Relaxed crystal structures

Sn7Nb4O24 (P2/m), relaxed in r2SCAN:
{"group": "P2/m", "cell": {"a": 7.451, "b": 6.727, "c": 9.51, "beta": 115.14}, "sites": [["Nb", "2m", -0.0174, 0, 0.3189], ["Nb", "2m", 0.4615, 0, 0.3202], ["Sn", "1d", 0.5, 0, 0], ["Sn", "2n", -0.0008, 0.5, 0.1685], ["Sn", "1f", 0, 0.5, 0.5], ["Sn", "2n", 0.4974, 0.5, 0.1661], ["Sn", "1h", 0.5, 0.5, 0.5], ["O", "2m", 0.3156, 0, 0.1111], ["O", "2m", 0.3106, 0, 0.4407], ["O", "2m", 0.3096, 0, 0.7633], ["O", "2n", 0.194, 0.5, 0.0649], ["O", "2n", 0.2003, 0.5, 0.4036], ["O", "2n", 0.2018, 0.5, 0.7299], ["O", "4o", 0.0009, 0.2038, 0.1966], ["O", "2k", 0, 0.189, 0.5], ["O", "4o", 0.4926, 0.2992, 0.3318], ["O", "2j", 0.5, 0.3038, 0]]}

Sn7Nb4O24 (C2/m), relaxed in r2SCAN:
{"group": "C2/m", "cell": {"a": 9.237, "b": 6.732, "c": 14.948, "beta": 112.09}, "sites": [["Nb", "4i", 0.3074, 0, 0.1604], ["Nb", "4i", 0.3206, 0, 0.9247], ["Sn", "4i", 0.6591, 0, 0.3298], ["Sn", "2c", 0, 0, 0.5], ["Sn", "4i", 0.0104, 0, 0.7492], ["Sn", "4i", 0.6683, 0, 0.5831], ["O", "4i", 0.112, 0, 0.898], ["O", "4i", 0.4305, 0, 0.0632], ["O", "4i", 0.7571, 0, 0.2293], ["O", "4i", 0.1, 0, 0.3982], ["O", "4i", 0.4371, 0, 0.5656], ["O", "4i", 0.7759, 0, 0.7341], ["O", "8j", 0.1834, 0.2087, 0.0942], ["O", "8j", 0.4873, 0.1922, 0.247], ["O", "8j", 0.8305, 0.1944, 0.4154]]}

Sn2Nb2O7 (I-42d), relaxed in r2SCAN:
{"group": "I-42d", "cell": {"a": 7.529, "c": 10.624}, "sites": [["Sn", "8d", 0.0352, 0.25, 0.125], ["Nb", "8d", 0.5057, 0.25, 0.125], ["O", "4a", 0, 0, 0], ["O", "8c", 0, 0, 0.3144], ["O", "16e", 0.2005, 0.1769, 0.5082]]}

Sn2Nb2O7 (C2), relaxed in r2SCAN:
{"group": "I2", "cell": {"a": 7.528, "b": 7.848, "c": 10.569, "beta": 90.3}, "sites": [["Sn", "2a", 0, 0.965, 0], ["Sn", "2b", 0, 0.5165, 0.5], ["Sn", "4c", 0.778, 0.2293, 0.2771], ["Nb", "2a", 0, 0.5076, 0], ["Nb", "2b", 0, 0.0052, 0.5], ["Nb", "4c", 0.2524, 0.2498, 0.2498], ["O", "4c", 0.7335, 0.9021, 0.084], ["O", "4c", 0.7501, 0.0341, 0.4357], ["O", "4c", 0.7373, 0.0327, 0.8148], ["O", "4c", 0.9462, 0.2018, 0.6363], ["O", "4c", 0.5683, 0.8575, 0.6274], ["O", "4c", 0.9254, 0.851, 0.6244], ["O", "4c", 0.5648, 0.2258, 0.6215]]}

Sn7Nb12O44 (P-1), relaxed in r2SCAN:
{"group": "P-1", "cell": {"a": 14.375, "b": 9.711, "c": 5.648, "alpha": 89.9, "beta": 98.2, "gamma": 80.37}, "sites": [["Sn", "1c", 0, 0.5, 0], ["Sn", "2i", 0.1875, 0.4534, 0.3758], ["Sn", "2i", 0.1853, 0.2105, 0.8813], ["Sn", "2i", 0.1883, 0.7013, 0.8686], ["Nb", "2i", -0.0026, 0.7637, 0.5217], ["Nb", "2i", 0.1787, 0.9469, 0.3482], ["Nb", "2i", 0.3731, 0.9104, 0.7812], ["Nb", "2i", 0.3772, 0.4048, 0.7888], ["Nb", "2i", 0.3777, 0.1504, 0.2896], ["Nb", "2i", 0.3799, 0.6527, 0.2859], ["O", "2i", 0.0626, 0.8875, 0.3555], ["O", "2i", 0.0575, 0.3866, 0.3118], ["O", "2i", 0.0515, 0.3306, 0.8033], ["O", "2i", 0.0531, 0.813, 0.813], ["O", "2i", 0.1473, 0.0602, 0.0817], ["O", "2i", 0.1338, 0.5557, 0.0542], ["O", "2i", 0.1303, 0.1244, 0.5598], ["O", "2i", 0.1279, 0.6211, 0.5543], ["O", "2i", 0.2392, 0.8541, 0.69], ["O", "2i", 0.2422, 0.3534, 0.6998], ["O", "2i", 0.2449, 0.2799, 0.2008], ["O", "2i", 0.238, 0.7781, 0.1985], ["O", "2i", 0.3149, 0.0153, 0.4305], ["O", "2i", 0.318, 0.5188, 0.4342], ["O", "2i", 0.3185, 0.0791, 0.9276], ["O", "2i", 0.3189, 0.5742, 0.9352], ["O", "2i", 0.4007, 0.7992, 0.0484], ["O", "2i", 0.4077, 0.297, 0.0533], ["O", "2i", 0.4055, 0.2483, 0.5527], ["O", "2i", 0.4048, 0.751, 0.5481], ["O", "2i", 0.4985, 0.949, 0.748], ["O", "2i", 0.4991, 0.4518, 0.7471]]}

Sn7Nb12O44 (P-1), relaxed in PBE0:
{"group": "P-1", "cell": {"a": 14.333, "b": 9.694, "c": 5.644, "alpha": 89.82, "beta": 98.09, "gamma": 80.4}, "sites": [["Sn", "1c", 0, 0.5, 0], ["Sn", "2i", 0.1875, 0.4532, 0.3737], ["Sn", "2i", 0.1853, 0.2099, 0.8791], ["Sn", "2i", 0.1884, 0.7009, 0.8661], ["Nb", "2i", -0.0022, 0.7625, 0.5207], ["Nb", "2i", 0.1787, 0.9466, 0.3467], ["Nb", "2i", 0.3727, 0.9104, 0.7782], ["Nb", "2i", 0.3766, 0.4046, 0.7856], ["Nb", "2i", 0.377, 0.1513, 0.2869], ["Nb", "2i", 0.3791, 0.6537, 0.2828], ["O", "2i", 0.0638, 0.8858, 0.355], ["O", "2i", 0.0573, 0.3869, 0.3118], ["O", "2i", 0.0519, 0.3305, 0.8034], ["O", "2i", 0.053, 0.812, 0.809], ["O", "2i", 0.148, 0.0601, 0.0835], ["O", "2i", 0.1334, 0.5563, 0.054], ["O", "2i", 0.129, 0.1242, 0.559], ["O", "2i", 0.128, 0.6204, 0.5537], ["O", "2i", 0.2392, 0.8538, 0.6865], ["O", "2i", 0.2421, 0.3525, 0.6962], ["O", "2i", 0.2447, 0.2803, 0.1967], ["O", "2i", 0.2378, 0.7788, 0.1944], ["O", "2i", 0.3147, 0.0163, 0.4291], ["O", "2i", 0.3178, 0.5197, 0.4319], ["O", "2i", 0.3184, 0.0779, 0.9254], ["O", "2i", 0.3187, 0.5732, 0.9328], ["O", "2i", 0.3996, 0.7985, 0.0415], ["O", "2i", 0.4064, 0.2964, 0.0465], ["O", "2i", 0.4042, 0.2494, 0.5464], ["O", "2i", 0.4035, 0.7522, 0.5413], ["O", "2i", 0.4987, 0.9461, 0.7476], ["O", "2i", 0.4994, 0.4488, 0.747]]}

Sn7Nb12O44 (P-1), relaxed in r2SCAN:
{"group": "P-1", "cell": {"a": 14.419, "b": 7.465, "c": 7.431, "alpha": 81.29, "beta": 102.59, "gamma": 89.85}, "sites": [["Sn", "1c", 0, 0.5, 0], ["Sn", "1b", 0, 0, 0.5], ["Sn", "1g", 0, 0.5, 0.5], ["Sn", "2i", 0.188, 0.1448, 0.7289], ["Sn", "2i", 0.1877, 0.6434, 0.7385], ["Nb", "2i", 0.1728, 0.1445, 0.2172], ["Nb", "2i", 0.1835, 0.667, 0.2288], ["Nb", "2i", 0.3711, 0.2979, 0.4813], ["Nb", "2i", 0.3805, 0.804, 0.9827], ["Nb", "2i", 0.3744, 0.2998, 0.9898], ["Nb", "2i", 0.3819, 0.7914, 0.4912], ["O", "2i", 0.0652, 0.0621, 0.2851], ["O", "2i", 0.0552, 0.5539, 0.7659], ["O", "2i", 0.0625, 0.7229, 0.0926], ["O", "2i", 0.0541, 0.2385, 0.5853], ["O", "2i", 0.1488, 0.0998, 0.9779], ["O", "2i", 0.1332, 0.5918, 0.4694], ["O", "2i", 0.1345, 0.4035, 0.1581], ["O", "2i", 0.1318, 0.9044, 0.6608], ["O", "2i", 0.2414, 0.1972, 0.4902], ["O", "2i", 0.241, 0.7015, 1.0041], ["O", "2i", 0.2434, 0.3805, 0.8174], ["O", "2i", 0.2383, 0.8762, 0.3195], ["O", "2i", 0.3163, 0.2299, 0.1966], ["O", "2i", 0.3182, 0.7342, 0.7012], ["O", "2i", 0.313, 0.5406, 0.3877], ["O", "2i", 0.3206, 0.0402, 0.8852], ["O", "2i", 0.4033, 0.8225, 0.2281], ["O", "2i", 0.4041, 0.322, 0.7229], ["O", "2i", 0.4041, 0.5276, 0.0243], ["O", "2i", 0.4055, 0.0209, 0.5239], ["O", "2i", 0.497, 0.3235, 0.4202], ["O", "2i", 0.5022, 0.8264, 0.9279]]}
